Relaxed crystal structures

Pd4PbSnBi2 (Cm), relaxed in r2SCAN+rVV10:
{"group": "Cm", "cell": {"a": 7.194, "b": 8.613, "c": 5.541, "beta": 108.41}, "sites": [["Pd", "2a", 0, 0, 0], ["Pd", "2a", 0.3961, 0, 0.9624], ["Pd", "4b", 0.0448, 0.2603, 0.3312], ["Pb", "2a", 0.8378, 0, 0.4531], ["Sn", "2a", 0.317, 0, 0.4359], ["Bi", "4b", 0.1761, 0.2797, 0.8793]]}

MgIn2SnAs4 (I-42m), relaxed in r2SCAN+rVV10:
{"group": "I-42m", "cell": {"a": 6.075, "c": 12.02}, "sites": [["Mg", "2a", 0, 0, 0], ["In", "4d", 0, 0.5, 0.25], ["Sn", "2b", 0, 0, 0.5], ["As", "8i", 0.2493, 0.2493, 0.1229]]}

Cd2SnSiAs4 (I-4), relaxed in r2SCAN+rVV10:
{"group": "I-4", "cell": {"a": 6, "c": 11.447}, "sites": [["Cd", "2a", 0, 0, 0], ["Cd", "2c", 0, 0.5, 0.25], ["Sn", "2b", 0, 0, 0.5], ["Si", "2d", 0, 0.5, 0.75], ["As", "8g", 0.2279, 0.2697, 0.6333]]}

Cu2HgSnTe4 (I-42m), relaxed in r2SCAN+rVV10:
{"group": "I-42m", "cell": {"a": 6.22, "c": 12.295}, "sites": [["Cu", "4d", 0, 0.5, 0.25], ["Hg", "2a", 0, 0, 0], ["Sn", "2b", 0, 0, 0.5], ["Te", "8i", 0.2476, 0.2476, 0.3574]]}

Cu2HgSnTe4 (I-42m), relaxed in PBEsol:
{"group": "I-42m", "cell": {"a": 6.199, "c": 12.275}, "sites": [["Cu", "4d", 0, 0.5, 0.25], ["Hg", "2a", 0, 0, 0], ["Sn", "2b", 0, 0, 0.5], ["Te", "8i", 0.2492, 0.2492, 0.3562]]}

ZnIn2SnAs4 (I-42m), relaxed in r2SCAN+rVV10:
{"group": "I-42m", "cell": {"a": 5.955, "c": 11.964}, "sites": [["Zn", "2a", 0, 0, 0], ["In", "4d", 0, 0.5, 0.25], ["Sn", "2b", 0, 0, 0.5], ["As", "8i", 0.2389, 0.2389, 0.1193]]}

Mg2SnSiAs4 (I-4), relaxed in r2SCAN+rVV10:
{"group": "I-4", "cell": {"a": 5.979, "c": 11.294}, "sites": [["Mg", "2a", 0, 0, 0], ["Mg", "2c", 0, 0.5, 0.25], ["Sn", "2b", 0, 0, 0.5], ["Si", "2d", 0, 0.5, 0.75], ["As", "8g", 0.2297, 0.268, 0.8665]]}
